Relaxed structures from a DFT study of Rh(CH2CHCH2)3 adsorbed on Rh(111) precovered with 1.9 CH2CHCH2 per nm²

They can include metastable forms and reference structures, such as a clean host or a free molecule. Learned potentials proposed many of the starting structures, and made any amorphous part.

A slab (C9H15Rh100), relaxed in rev-vdW-DF2 with the first 50 atoms held:
124
Lattice="13.4753 0 0 -6.7377 11.67 0 0 0 25" pbc="T T F"
Rh 0 1.556 6
Rh 2.695 1.556 6
Rh 5.39 1.556 6
Rh 8.085 1.556 6
Rh 10.78 1.556 6
Rh -1.347 3.89 6
Rh 1.348 3.89 6
Rh 4.043 3.89 6
Rh 6.738 3.89 6
Rh 9.433 3.89 6
Rh -2.695 6.224 6
Rh 0 6.224 6
Rh 2.695 6.224 6
Rh 5.39 6.224 6
Rh 8.085 6.224 6
Rh -4.043 8.558 6
Rh -1.347 8.558 6
Rh 1.348 8.558 6
Rh 4.043 8.558 6
Rh 6.738 8.558 6
Rh -5.39 10.892 6
Rh -2.695 10.892 6
Rh 0 10.892 6
Rh 2.695 10.892 6
Rh 5.39 10.892 6
Rh 1.348 0.778 8.2
Rh 4.043 0.778 8.2
Rh 6.738 0.778 8.2
Rh 9.433 0.778 8.2
Rh 12.128 0.778 8.2
Rh 0 3.112 8.2
Rh 2.695 3.112 8.2
Rh 5.39 3.112 8.2
Rh 8.085 3.112 8.2
Rh 10.78 3.112 8.2
Rh -1.347 5.446 8.2
Rh 1.348 5.446 8.2
Rh 4.043 5.446 8.2
Rh 6.738 5.446 8.2
Rh 9.433 5.446 8.2
Rh -2.695 7.78 8.2
Rh 0 7.78 8.2
Rh 2.695 7.78 8.2
Rh 5.39 7.78 8.2
Rh 8.085 7.78 8.2
Rh -4.043 10.114 8.2
Rh -1.347 10.114 8.2
Rh 1.348 10.114 8.2
Rh 4.043 10.114 8.2
Rh 6.738 10.114 8.2
Rh -5.386 9.33 10.349
Rh -0.006 9.335 10.35
Rh 0.007 0.003 10.355
Rh 5.379 0.005 10.382
Rh 8.079 0.001 10.351
Rh 10.781 0 10.355
Rh -1.341 2.339 10.352
Rh 1.359 2.343 10.387
Rh 4.05 2.334 10.363
Rh 6.725 2.34 10.384
Rh 9.428 2.338 10.354
Rh -2.692 4.674 10.35
Rh 0.01 4.674 10.382
Rh 2.693 4.664 10.366
Rh 5.388 4.672 10.364
Rh 8.081 4.675 10.369
Rh -1.334 6.995 10.391
Rh 1.344 6.996 10.37
Rh 4.044 6.987 10.384
Rh 6.742 6.99 10.381
Rh 9.422 6.997 10.392
Rh -2.696 9.349 10.394
Rh 2.695 9.328 10.355
Rh 5.392 9.329 10.352
Rh -4.033 11.668 10.367
Rh -0.016 1.543 12.521
Rh 8.104 1.549 12.519
Rh 10.779 1.549 12.526
Rh 2.673 1.56 12.516
Rh -1.372 3.867 12.515
Rh 4.044 3.889 12.515
Rh 6.743 3.865 12.518
Rh 9.448 3.878 12.516
Rh -2.697 6.213 12.521
Rh 2.716 6.244 12.518
Rh -4.049 8.565 12.526
Rh -1.335 8.559 12.522
Rh 1.353 8.58 12.518
Rh 4.043 8.576 12.52
Rh 6.734 8.591 12.514
Rh -5.407 10.883 12.517
Rh 0.029 10.882 12.511
Rh 2.702 10.894 12.525
Rh 5.386 10.895 12.525
Rh 5.409 1.555 12.635
Rh 1.338 3.872 12.63
Rh 5.386 6.239 12.636
Rh -0.004 6.228 12.707
Rh 8.095 6.226 12.713
Rh -2.697 10.881 12.712
C 4.072 0.364 14.713
C 5.222 1.254 14.713
C 1.187 4.174 14.711
C 0.997 5.615 14.707
C 7.111 5.69 14.716
C 5.758 6.227 14.711
H 1.9 6.232 14.839
C -0.26 6.271 14.828
C 8.294 6.471 14.829
C -2.598 10.618 14.829
H 3.085 0.833 14.854
H 7.21 4.603 14.864
H 6.159 0.807 15.072
H 5.035 2.251 15.134
H 0.331 3.589 15.074
H 2.145 3.836 15.127
H 4.997 5.56 15.135
H -1.129 5.672 15.119
H 5.666 7.262 15.069
H 8.196 7.526 15.104
H -1.641 10.166 15.112
H 9.211 5.987 15.177
H -0.276 7.307 15.176
H -3.483 10.079 15.178

A slab (C9H15Rh100), relaxed in rev-vdW-DF2 with the first 50 atoms held:
124
Lattice="13.4753 0 0 -6.7377 11.67 0 0 0 25" pbc="T T F"
Rh 0 1.556 6
Rh 2.695 1.556 6
Rh 5.39 1.556 6
Rh 8.085 1.556 6
Rh 10.78 1.556 6
Rh -1.347 3.89 6
Rh 1.348 3.89 6
Rh 4.043 3.89 6
Rh 6.738 3.89 6
Rh 9.433 3.89 6
Rh -2.695 6.224 6
Rh 0 6.224 6
Rh 2.695 6.224 6
Rh 5.39 6.224 6
Rh 8.085 6.224 6
Rh -4.043 8.558 6
Rh -1.347 8.558 6
Rh 1.348 8.558 6
Rh 4.043 8.558 6
Rh 6.738 8.558 6
Rh -5.39 10.892 6
Rh -2.695 10.892 6
Rh 0 10.892 6
Rh 2.695 10.892 6
Rh 5.39 10.892 6
Rh 1.348 0.778 8.2
Rh 4.043 0.778 8.2
Rh 6.738 0.778 8.2
Rh 9.433 0.778 8.2
Rh 12.128 0.778 8.2
Rh 0 3.112 8.2
Rh 2.695 3.112 8.2
Rh 5.39 3.112 8.2
Rh 8.085 3.112 8.2
Rh 10.78 3.112 8.2
Rh -1.347 5.446 8.2
Rh 1.348 5.446 8.2
Rh 4.043 5.446 8.2
Rh 6.738 5.446 8.2
Rh 9.433 5.446 8.2
Rh -2.695 7.78 8.2
Rh 0 7.78 8.2
Rh 2.695 7.78 8.2
Rh 5.39 7.78 8.2
Rh 8.085 7.78 8.2
Rh -4.043 10.114 8.2
Rh -1.347 10.114 8.2
Rh 1.348 10.114 8.2
Rh 4.043 10.114 8.2
Rh 6.738 10.114 8.2
Rh 0.001 9.338 10.348
Rh 5.391 9.344 10.35
Rh 0.01 0.001 10.371
Rh 10.777 0.008 10.385
Rh 1.342 2.341 10.373
Rh 4.038 2.329 10.351
Rh 6.744 2.323 10.368
Rh 9.445 2.327 10.365
Rh 12.117 2.325 10.384
Rh -2.686 4.668 10.35
Rh 0.005 4.67 10.384
Rh 2.685 4.666 10.364
Rh 5.386 4.667 10.355
Rh 8.088 4.666 10.354
Rh -4.037 7.015 10.367
Rh -1.327 6.993 10.385
Rh 1.343 7.002 10.37
Rh 4.032 7 10.366
Rh 6.741 7.008 10.356
Rh -5.386 9.348 10.364
Rh -2.692 9.341 10.372
Rh 2.696 9.348 10.373
Rh -4.04 11.664 10.384
Rh -1.364 11.66 10.39
Rh 1.353 11.664 10.366
Rh 0.007 1.556 12.512
Rh 2.705 1.59 12.513
Rh 5.397 1.578 12.525
Rh 8.065 1.579 12.516
Rh -1.374 3.893 12.514
Rh 4.058 3.894 12.521
Rh 6.736 3.901 12.527
Rh 9.427 3.912 12.516
Rh -2.706 6.22 12.523
Rh 2.724 6.247 12.518
Rh 5.4 6.224 12.528
Rh 8.081 6.222 12.528
Rh -4.04 8.528 12.518
Rh 6.734 8.548 12.524
Rh -1.331 8.563 12.513
Rh 1.348 8.578 12.518
Rh 4.056 8.554 12.521
Rh 0.007 10.888 12.52
Rh 5.411 10.867 12.509
Rh 1.343 3.88 12.63
Rh -5.394 10.905 12.634
Rh 2.705 10.879 12.639
Rh 10.785 1.563 12.711
Rh -0.002 6.233 12.711
Rh -2.682 10.898 12.713
C 9.844 0.978 14.718
C 1.173 4.177 14.71
C 0.99 5.618 14.711
C -3.691 10.365 14.718
C -5.032 10.929 14.711
C 2.892 11.209 14.713
C 11.113 1.611 14.823
H 1.898 6.228 14.846
C -0.262 6.282 14.832
C -2.491 11.12 14.831
H 8.954 1.607 14.874
H -3.618 9.276 14.861
H 1.64 0.3 15.058
H 4.175 0.507 15.108
H 11.981 0.998 15.091
H 0.311 3.596 15.069
H 2.126 3.831 15.129
H -1.14 5.694 15.118
H -5.808 10.282 15.139
H 3.742 10.609 15.067
H 1.934 10.882 15.137
H 11.152 2.646 15.174
H -0.272 7.32 15.176
H -1.584 10.615 15.174

A slab (C9H15Rh100), relaxed in rev-vdW-DF2 with the first 50 atoms held:
124
Lattice="13.4753 0 0 -6.7377 11.67 0 0 0 25" pbc="T T F"
Rh 0 1.556 6
Rh 2.695 1.556 6
Rh 5.39 1.556 6
Rh 8.085 1.556 6
Rh 10.78 1.556 6
Rh -1.347 3.89 6
Rh 1.348 3.89 6
Rh 4.043 3.89 6
Rh 6.738 3.89 6
Rh 9.433 3.89 6
Rh -2.695 6.224 6
Rh 0 6.224 6
Rh 2.695 6.224 6
Rh 5.39 6.224 6
Rh 8.085 6.224 6
Rh -4.043 8.558 6
Rh -1.347 8.558 6
Rh 1.348 8.558 6
Rh 4.043 8.558 6
Rh 6.738 8.558 6
Rh -5.39 10.892 6
Rh -2.695 10.892 6
Rh 0 10.892 6
Rh 2.695 10.892 6
Rh 5.39 10.892 6
Rh 1.348 0.778 8.2
Rh 4.043 0.778 8.2
Rh 6.738 0.778 8.2
Rh 9.433 0.778 8.2
Rh 12.128 0.778 8.2
Rh 0 3.112 8.2
Rh 2.695 3.112 8.2
Rh 5.39 3.112 8.2
Rh 8.085 3.112 8.2
Rh 10.78 3.112 8.2
Rh -1.347 5.446 8.2
Rh 1.348 5.446 8.2
Rh 4.043 5.446 8.2
Rh 6.738 5.446 8.2
Rh 9.433 5.446 8.2
Rh -2.695 7.78 8.2
Rh 0 7.78 8.2
Rh 2.695 7.78 8.2
Rh 5.39 7.78 8.2
Rh 8.085 7.78 8.2
Rh -4.043 10.114 8.2
Rh -1.347 10.114 8.2
Rh 1.348 10.114 8.2
Rh 4.043 10.114 8.2
Rh 6.738 10.114 8.2
Rh -2.688 4.668 10.349
Rh -0.002 9.338 10.348
Rh 0 0.007 10.354
Rh 2.705 0 10.367
Rh 5.385 0.004 10.383
Rh 10.771 0.007 10.383
Rh 1.353 2.342 10.388
Rh 4.048 2.328 10.362
Rh 6.735 2.32 10.388
Rh 9.439 2.328 10.364
Rh 12.113 2.327 10.384
Rh 0.004 4.668 10.384
Rh 2.687 4.661 10.367
Rh 5.386 4.662 10.354
Rh 8.084 4.66 10.357
Rh -4.034 7.007 10.36
Rh -1.327 6.995 10.387
Rh 1.342 6.999 10.37
Rh 4.03 6.997 10.366
Rh 6.738 7 10.354
Rh -5.386 9.338 10.35
Rh 2.693 9.346 10.374
Rh 5.386 9.341 10.351
Rh -2.691 9.355 10.393
Rh 1.351 11.668 10.359
Rh 0.003 1.542 12.52
Rh 2.674 1.563 12.517
Rh 8.076 1.577 12.512
Rh -1.375 3.89 12.514
Rh 4.053 3.897 12.518
Rh 6.734 3.907 12.527
Rh 9.429 3.915 12.516
Rh -2.713 6.224 12.524
Rh 2.722 6.244 12.518
Rh 5.398 6.224 12.527
Rh 8.082 6.225 12.528
Rh -4.058 8.548 12.526
Rh 6.74 8.55 12.524
Rh -1.341 8.556 12.52
Rh 1.346 8.571 12.518
Rh 4.057 8.552 12.52
Rh -5.404 10.873 12.517
Rh 0.017 10.874 12.508
Rh 5.415 10.871 12.512
Rh 5.406 1.561 12.634
Rh 1.34 3.877 12.633
Rh 2.707 10.873 12.633
Rh 10.786 1.562 12.707
Rh -0.006 6.229 12.712
Rh -2.699 10.88 12.709
C 4.071 0.37 14.712
C 9.78 0.953 14.707
C 5.225 1.255 14.712
C 1.17 4.183 14.712
C 0.971 5.624 14.714
C 2.866 11.181 14.713
H 8.872 1.564 14.838
C 11.031 1.622 14.828
C -0.289 6.273 14.831
C -2.606 10.624 14.828
H 3.086 0.844 14.851
H 1.871 6.243 14.854
H 6.157 0.798 15.072
H 11.907 1.034 15.123
H 5.049 2.252 15.135
H 0.316 3.593 15.072
H 2.127 3.851 15.135
H -1.162 5.673 15.111
H -1.651 10.168 15.111
H 3.729 10.605 15.073
H 1.914 10.83 15.13
H 11.032 2.66 15.173
H -0.315 7.309 15.179
H -3.492 10.085 15.174

A slab (C9H15Rh100), relaxed in rev-vdW-DF2 with the first 50 atoms held:
124
Lattice="13.4753 0 0 -6.7377 11.67 0 0 0 25" pbc="T T F"
Rh 0 1.556 6
Rh 2.695 1.556 6
Rh 5.39 1.556 6
Rh 8.085 1.556 6
Rh 10.78 1.556 6
Rh -1.347 3.89 6
Rh 1.348 3.89 6
Rh 4.043 3.89 6
Rh 6.738 3.89 6
Rh 9.433 3.89 6
Rh -2.695 6.224 6
Rh 0 6.224 6
Rh 2.695 6.224 6
Rh 5.39 6.224 6
Rh 8.085 6.224 6
Rh -4.043 8.558 6
Rh -1.347 8.558 6
Rh 1.348 8.558 6
Rh 4.043 8.558 6
Rh 6.738 8.558 6
Rh -5.39 10.892 6
Rh -2.695 10.892 6
Rh 0 10.892 6
Rh 2.695 10.892 6
Rh 5.39 10.892 6
Rh 1.348 0.778 8.2
Rh 4.043 0.778 8.2
Rh 6.738 0.778 8.2
Rh 9.433 0.778 8.2
Rh 12.128 0.778 8.2
Rh 0 3.112 8.2
Rh 2.695 3.112 8.2
Rh 5.39 3.112 8.2
Rh 8.085 3.112 8.2
Rh 10.78 3.112 8.2
Rh -1.347 5.446 8.2
Rh 1.348 5.446 8.2
Rh 4.043 5.446 8.2
Rh 6.738 5.446 8.2
Rh 9.433 5.446 8.2
Rh -2.695 7.78 8.2
Rh 0 7.78 8.2
Rh 2.695 7.78 8.2
Rh 5.39 7.78 8.2
Rh 8.085 7.78 8.2
Rh -4.043 10.114 8.2
Rh -1.347 10.114 8.2
Rh 1.348 10.114 8.2
Rh 4.043 10.114 8.2
Rh 6.738 10.114 8.2
Rh 0.001 0.007 10.354
Rh 2.705 0 10.364
Rh 5.386 0.005 10.384
Rh 10.773 0.006 10.382
Rh 1.355 2.342 10.388
Rh 4.048 2.332 10.36
Rh 6.736 2.32 10.387
Rh 9.438 2.328 10.365
Rh 12.113 2.323 10.386
Rh -2.689 4.665 10.353
Rh 0.007 4.658 10.366
Rh 2.688 4.67 10.384
Rh 5.385 4.665 10.351
Rh 8.085 4.661 10.357
Rh -4.038 7.008 10.357
Rh -1.336 7 10.368
Rh 1.359 6.999 10.367
Rh 4.022 6.993 10.39
Rh 6.733 6.999 10.356
Rh -5.388 9.338 10.35
Rh 0.002 9.338 10.351
Rh 2.697 9.346 10.37
Rh 5.383 9.335 10.354
Rh -2.694 9.36 10.39
Rh 1.352 11.668 10.36
Rh 0.006 1.549 12.522
Rh 2.677 1.554 12.514
Rh 8.079 1.577 12.512
Rh -1.354 3.901 12.521
Rh 4.072 3.888 12.508
Rh 6.743 3.905 12.526
Rh 9.438 3.918 12.516
Rh -2.698 6.226 12.528
Rh -0.021 6.241 12.521
Rh 5.412 6.224 12.523
Rh 8.089 6.225 12.528
Rh -4.054 8.546 12.525
Rh -1.342 8.547 12.521
Rh 1.347 8.572 12.515
Rh 4.056 8.561 12.519
Rh 6.743 8.552 12.525
Rh -5.403 10.873 12.515
Rh 0.017 10.871 12.508
Rh 5.419 10.874 12.513
Rh 5.411 1.557 12.636
Rh 1.356 3.875 12.636
Rh 2.709 10.877 12.633
Rh 10.791 1.566 12.706
Rh 2.706 6.23 12.704
Rh -2.697 10.877 12.706
C 4.072 0.381 14.71
C 9.793 0.962 14.708
C 5.234 1.254 14.714
C 1.527 4.172 14.715
C 1.697 5.615 14.709
C 2.87 11.19 14.712
H 3.09 0.865 14.842
H 8.889 1.578 14.842
C 11.047 1.623 14.827
H 0.784 6.217 14.839
C 2.945 6.289 14.826
C -2.622 10.634 14.827
H 6.161 0.787 15.074
H 11.921 1.028 15.116
H 5.069 2.253 15.138
H 2.395 3.603 15.077
H 0.577 3.818 15.136
H 3.826 5.707 15.119
H -1.674 10.167 15.116
H 3.731 10.612 15.074
H 1.916 10.845 15.131
H 11.06 2.66 15.17
H 2.948 7.328 15.166
H -3.517 10.108 15.169

A slab (C18H30Rh101), relaxed in rev-vdW-DF2 with the first 50 atoms held:
149
Lattice="13.4753 0 0 -6.7377 11.67 0 0 0 27.5" pbc="T T F"
Rh 0 1.556 6
Rh 2.695 1.556 6
Rh 5.39 1.556 6
Rh 8.085 1.556 6
Rh 10.78 1.556 6
Rh -1.347 3.89 6
Rh 1.348 3.89 6
Rh 4.043 3.89 6
Rh 6.738 3.89 6
Rh 9.433 3.89 6
Rh -2.695 6.224 6
Rh 0 6.224 6
Rh 2.695 6.224 6
Rh 5.39 6.224 6
Rh 8.085 6.224 6
Rh -4.043 8.558 6
Rh -1.347 8.558 6
Rh 1.348 8.558 6
Rh 4.043 8.558 6
Rh 6.738 8.558 6
Rh -5.39 10.892 6
Rh -2.695 10.892 6
Rh 0 10.892 6
Rh 2.695 10.892 6
Rh 5.39 10.892 6
Rh 1.348 0.778 8.2
Rh 4.043 0.778 8.2
Rh 6.738 0.778 8.2
Rh 9.433 0.778 8.2
Rh 12.128 0.778 8.2
Rh 0 3.112 8.2
Rh 2.695 3.112 8.2
Rh 5.39 3.112 8.2
Rh 8.085 3.112 8.2
Rh 10.78 3.112 8.2
Rh -1.347 5.446 8.2
Rh 1.348 5.446 8.2
Rh 4.043 5.446 8.2
Rh 6.738 5.446 8.2
Rh 9.433 5.446 8.2
Rh -2.695 7.78 8.2
Rh 0 7.78 8.2
Rh 2.695 7.78 8.2
Rh 5.39 7.78 8.2
Rh 8.085 7.78 8.2
Rh -4.043 10.114 8.2
Rh -1.347 10.114 8.2
Rh 1.348 10.114 8.2
Rh 4.043 10.114 8.2
Rh 6.738 10.114 8.2
Rh 1.348 2.333 10.349
Rh 8.086 4.667 10.348
Rh -0.003 9.332 10.347
Rh 5.393 9.337 10.345
Rh 8.082 0.004 10.358
Rh 10.788 0.008 10.361
Rh 4.047 2.342 10.369
Rh 6.749 2.326 10.377
Rh 9.436 2.328 10.384
Rh 12.119 2.336 10.386
Rh -2.692 4.674 10.36
Rh 0.002 4.677 10.369
Rh 2.703 4.666 10.358
Rh 5.384 4.674 10.381
Rh -4.034 7.006 10.38
Rh -1.344 6.995 10.383
Rh 1.337 6.986 10.396
Rh 4.048 6.995 10.367
Rh 6.725 6.994 10.389
Rh -5.391 9.338 10.371
Rh -2.697 9.34 10.361
Rh 2.694 9.345 10.37
Rh -6.716 11.661 10.38
Rh -4.042 11.664 10.383
Rh -1.36 11.668 10.369
Rh 0.01 1.566 12.516
Rh 2.693 1.589 12.513
Rh 5.383 1.555 12.511
Rh -1.339 3.875 12.513
Rh 1.358 3.882 12.512
Rh 6.758 3.891 12.505
Rh 9.431 3.917 12.516
Rh 2.685 6.238 12.509
Rh 8.095 6.218 12.52
Rh -4.053 8.54 12.508
Rh -1.34 8.586 12.51
Rh 1.348 8.571 12.524
Rh 4.048 8.575 12.52
Rh 6.719 8.565 12.517
Rh -0.017 10.878 12.513
Rh 2.692 10.863 12.522
Rh 5.394 10.879 12.51
Rh 8.073 1.566 12.616
Rh 10.806 1.569 12.627
Rh 4.053 3.881 12.639
Rh -2.702 6.242 12.642
Rh -2.691 10.907 12.641
Rh 0.01 6.231 12.73
Rh 5.399 6.234 12.729
Rh -5.396 10.895 12.725
H 2.619 11.392 14.562
C 9.356 0.824 14.734
C 10.645 1.482 14.749
C 4.244 4.212 14.712
C -0.981 5.69 14.72
C 4.464 5.653 14.724
C -2.33 6.242 14.714
C -4.436 10.357 14.72
C -3.076 10.883 14.714
H 7.134 0.99 14.846
C 5.733 6.284 14.838
C 0.212 6.455 14.844
C -5.614 11.147 14.838
C 8.099 1.505 14.89
H -0.896 4.601 14.859
H 3.576 6.286 14.876
H -4.542 9.271 14.865
H 3.757 0.247 15.078
H 1.227 0.533 15.11
H 11.492 0.869 15.083
H 10.651 2.503 15.149
H 5.094 3.612 15.07
H 3.286 3.886 15.14
H -3.101 5.586 15.143
H 6.603 5.671 15.101
H -2.405 7.278 15.077
H 0.131 7.51 15.13
H -2.323 10.208 15.142
H 8.095 2.565 15.153
H 1.119 5.954 15.193
H 5.78 7.32 15.184
H 0.508 10.425 15.167
H 6.939 10.668 15.18
H 2.712 9.506 15.825
C 0.781 10.383 16.233
C 2.037 9.866 16.609
Rh 8.654 0.405 16.9
H -0.879 11.629 16.884
C 0.011 11.083 17.207
H 8.857 3.222 17.482
H 2.207 9.469 17.611
H 10.42 2.246 17.655
C 9.335 2.29 17.79
H 0.001 10.745 18.247
C 8.717 1.454 18.743
H 10.374 0.038 18.898
C 9.288 0.163 18.937
H 7.736 1.702 19.154
H 2.025 11.107 19.563

A slab (C18H30Rh101), relaxed in rev-vdW-DF2 with the first 50 atoms held:
149
Lattice="13.4753 0 0 -6.7377 11.67 0 0 0 27.5" pbc="T T F"
Rh 0 1.556 6
Rh 2.695 1.556 6
Rh 5.39 1.556 6
Rh 8.085 1.556 6
Rh 10.78 1.556 6
Rh -1.347 3.89 6
Rh 1.348 3.89 6
Rh 4.043 3.89 6
Rh 6.738 3.89 6
Rh 9.433 3.89 6
Rh -2.695 6.224 6
Rh 0 6.224 6
Rh 2.695 6.224 6
Rh 5.39 6.224 6
Rh 8.085 6.224 6
Rh -4.043 8.558 6
Rh -1.347 8.558 6
Rh 1.348 8.558 6
Rh 4.043 8.558 6
Rh 6.738 8.558 6
Rh -5.39 10.892 6
Rh -2.695 10.892 6
Rh 0 10.892 6
Rh 2.695 10.892 6
Rh 5.39 10.892 6
Rh 1.348 0.778 8.2
Rh 4.043 0.778 8.2
Rh 6.738 0.778 8.2
Rh 9.433 0.778 8.2
Rh 12.128 0.778 8.2
Rh 0 3.112 8.2
Rh 2.695 3.112 8.2
Rh 5.39 3.112 8.2
Rh 8.085 3.112 8.2
Rh 10.78 3.112 8.2
Rh -1.347 5.446 8.2
Rh 1.348 5.446 8.2
Rh 4.043 5.446 8.2
Rh 6.738 5.446 8.2
Rh 9.433 5.446 8.2
Rh -2.695 7.78 8.2
Rh 0 7.78 8.2
Rh 2.695 7.78 8.2
Rh 5.39 7.78 8.2
Rh 8.085 7.78 8.2
Rh -4.043 10.114 8.2
Rh -1.347 10.114 8.2
Rh 1.348 10.114 8.2
Rh 4.043 10.114 8.2
Rh 6.738 10.114 8.2
Rh -1.344 2.337 10.348
Rh 4.044 2.337 10.347
Rh -4.039 6.999 10.344
Rh 2.695 9.336 10.348
Rh 8.065 0.003 10.396
Rh 1.35 2.348 10.372
Rh 6.743 2.344 10.358
Rh 9.428 2.342 10.37
Rh 0.004 4.667 10.365
Rh 2.693 4.676 10.384
Rh 5.401 4.671 10.371
Rh 8.091 4.662 10.381
Rh 10.768 4.661 10.39
Rh -1.34 7.006 10.383
Rh 1.355 6.999 10.361
Rh 4.028 6.99 10.383
Rh 6.736 7.01 10.378
Rh -2.687 9.332 10.356
Rh -0.006 9.341 10.383
Rh 5.402 9.322 10.373
Rh 8.078 9.331 10.379
Rh -6.728 11.668 10.361
Rh -4.038 11.662 10.376
Rh -1.334 11.668 10.36
Rh 4.043 11.668 10.356
Rh 8.095 1.544 12.514
Rh 10.801 1.55 12.515
Rh -0.004 1.569 12.525
Rh 2.704 1.565 12.518
Rh 5.389 1.573 12.511
Rh -1.338 3.876 12.518
Rh 4.066 3.87 12.509
Rh -2.689 6.236 12.525
Rh -0.012 6.233 12.508
Rh 5.394 6.223 12.511
Rh 8.1 6.246 12.506
Rh -4.021 8.542 12.505
Rh 1.374 8.566 12.502
Rh 4.031 8.57 12.515
Rh -2.696 10.915 12.505
Rh 2.715 10.893 12.521
Rh 5.371 10.912 12.513
Rh 1.36 3.877 12.643
Rh 6.739 3.904 12.64
Rh -1.338 8.547 12.641
Rh -5.372 10.908 12.566
Rh 9.452 3.896 12.725
Rh 2.704 6.232 12.72
Rh 6.731 8.554 12.747
Rh 0.01 10.905 12.724
H -5.355 11.232 14.5
C 8.486 3.364 14.721
C 7.127 3.893 14.711
C 1.55 4.198 14.717
C 1.749 5.639 14.72
C -1.161 8.866 14.715
C -0.988 10.312 14.713
C 9.666 4.149 14.837
C 3.013 6.283 14.832
C 6.731 8.02 14.833
C 6.791 9.444 14.761
H -1.9 10.918 14.843
C 0.261 10.982 14.84
H 8.592 2.278 14.869
H 0.85 6.255 14.87
H -4.518 9.615 14.89
H 5.85 10.004 14.873
C -5.443 10.2 14.959
H 6.369 3.223 15.139
H 2.412 3.613 15.068
H 0.6 3.857 15.148
H 7.033 4.925 15.079
H 9.57 5.206 15.109
H 3.881 5.673 15.108
H 5.795 7.538 15.127
H 7.639 7.471 15.106
H -0.293 8.304 15.086
H -2.107 8.508 15.143
H 1.14 10.398 15.136
H 6.999 0.35 15.185
H -0.398 0.797 15.235
H 10.588 3.668 15.18
H 3.047 7.32 15.182
H 2.025 1.224 15.755
C -0.053 0.814 16.279
C 1.334 1.024 16.582
Rh -5.911 10.675 16.976
H 11.576 0.04 17.105
H -3.271 9.618 17.205
C 12.587 0.39 17.328
H -4.622 8.365 17.285
H 1.621 1.467 17.542
C -4.282 9.376 17.539
H 12.752 0.75 18.346
C -4.8 10.014 18.7
H 6.832 8.868 18.764
C 7.321 9.814 19.023
H -4.225 10.799 19.2
H 6.848 10.386 19.821

A slab (C18H30Rh101), relaxed in rev-vdW-DF2 with the first 50 atoms held:
149
Lattice="13.4753 0 0 -6.7377 11.67 0 0 0 27.5" pbc="T T F"
Rh 0 1.556 6
Rh 2.695 1.556 6
Rh 5.39 1.556 6
Rh 8.085 1.556 6
Rh 10.78 1.556 6
Rh -1.347 3.89 6
Rh 1.348 3.89 6
Rh 4.043 3.89 6
Rh 6.738 3.89 6
Rh 9.433 3.89 6
Rh -2.695 6.224 6
Rh 0 6.224 6
Rh 2.695 6.224 6
Rh 5.39 6.224 6
Rh 8.085 6.224 6
Rh -4.043 8.558 6
Rh -1.347 8.558 6
Rh 1.348 8.558 6
Rh 4.043 8.558 6
Rh 6.738 8.558 6
Rh -5.39 10.892 6
Rh -2.695 10.892 6
Rh 0 10.892 6
Rh 2.695 10.892 6
Rh 5.39 10.892 6
Rh 1.348 0.778 8.2
Rh 4.043 0.778 8.2
Rh 6.738 0.778 8.2
Rh 9.433 0.778 8.2
Rh 12.128 0.778 8.2
Rh 0 3.112 8.2
Rh 2.695 3.112 8.2
Rh 5.39 3.112 8.2
Rh 8.085 3.112 8.2
Rh 10.78 3.112 8.2
Rh -1.347 5.446 8.2
Rh 1.348 5.446 8.2
Rh 4.043 5.446 8.2
Rh 6.738 5.446 8.2
Rh 9.433 5.446 8.2
Rh -2.695 7.78 8.2
Rh 0 7.78 8.2
Rh 2.695 7.78 8.2
Rh 5.39 7.78 8.2
Rh 8.085 7.78 8.2
Rh -4.043 10.114 8.2
Rh -1.347 10.114 8.2
Rh 1.348 10.114 8.2
Rh 4.043 10.114 8.2
Rh 6.738 10.114 8.2
Rh -1.345 2.338 10.346
Rh 4.044 2.333 10.348
Rh -4.041 7.002 10.348
Rh 2.695 9.336 10.348
Rh 0.01 0.001 10.358
Rh 8.069 0.002 10.396
Rh 1.352 2.348 10.368
Rh 6.743 2.342 10.358
Rh 9.431 2.339 10.371
Rh 0.004 4.668 10.364
Rh 2.694 4.676 10.384
Rh 5.402 4.668 10.369
Rh 8.092 4.659 10.38
Rh 10.768 4.662 10.39
Rh -1.341 7.007 10.383
Rh 1.355 7 10.362
Rh 4.03 6.99 10.381
Rh 6.737 7.006 10.368
Rh -5.395 9.343 10.387
Rh -2.689 9.333 10.361
Rh -0.007 9.342 10.383
Rh 5.396 9.327 10.361
Rh -4.045 11.66 10.389
Rh -1.335 11.667 10.365
Rh 4.055 11.662 10.377
Rh 8.095 1.544 12.514
Rh -0.001 1.584 12.51
Rh 2.708 1.571 12.516
Rh 5.391 1.574 12.512
Rh 10.798 1.56 12.516
Rh -1.339 3.882 12.52
Rh 4.068 3.87 12.508
Rh -2.691 6.24 12.525
Rh -0.011 6.235 12.506
Rh 5.401 6.224 12.509
Rh 8.097 6.25 12.509
Rh -4.025 8.544 12.517
Rh 1.372 8.565 12.503
Rh 4.031 8.568 12.512
Rh -2.698 10.911 12.511
Rh 2.712 10.891 12.526
Rh 5.385 10.906 12.545
Rh 1.36 3.882 12.647
Rh 6.741 3.905 12.641
Rh -1.339 8.549 12.643
Rh 6.732 8.536 12.625
Rh -5.369 10.912 12.616
Rh 9.452 3.895 12.731
Rh 2.707 6.231 12.724
Rh 0.011 10.905 12.731
H 5.75 10.75 14.566
C 8.492 3.373 14.726
C 7.134 3.905 14.712
C 1.552 4.232 14.716
C 1.792 5.67 14.725
C 6.645 8.745 14.733
C -1.167 8.886 14.715
C -0.967 10.33 14.716
C 9.675 4.154 14.842
C 3.071 6.284 14.83
C 6.701 10.194 14.786
C -5.516 10.909 14.81
C 0.295 10.976 14.843
H 1.266 0.331 14.91
H 8.595 2.287 14.877
H 0.909 6.306 14.886
H -1.865 10.952 14.852
H -0.693 1.471 15.088
H 6.373 3.241 15.143
H 2.394 3.621 15.076
H 0.587 3.93 15.146
H 7.044 4.942 15.068
H 9.582 5.213 15.11
H 3.933 5.659 15.09
H 7.526 8.233 15.142
H -0.311 8.308 15.091
H 5.698 8.299 15.063
H -2.122 8.55 15.14
H 1.165 10.374 15.13
H 7.055 0.343 15.191
H 10.594 3.671 15.186
H 3.131 7.32 15.178
H -4.634 10.36 15.153
H 10.829 0.073 15.674
C 12.559 1.277 16.15
C 11.449 0.475 16.484
H 0.972 2.072 16.88
Rh 6.656 11.116 16.88
C 0.028 1.602 17.167
H -4.782 9.164 17.407
H 10.98 0.537 17.467
H 6.957 8.598 17.699
C 7.691 9.405 17.767
H -0.311 1.817 18.183
C -5.975 10.447 18.702
H 5.362 10.071 18.94
C 6.146 10.835 18.927
H -5.14 11.046 19.073
H 12.673 0.047 19.537
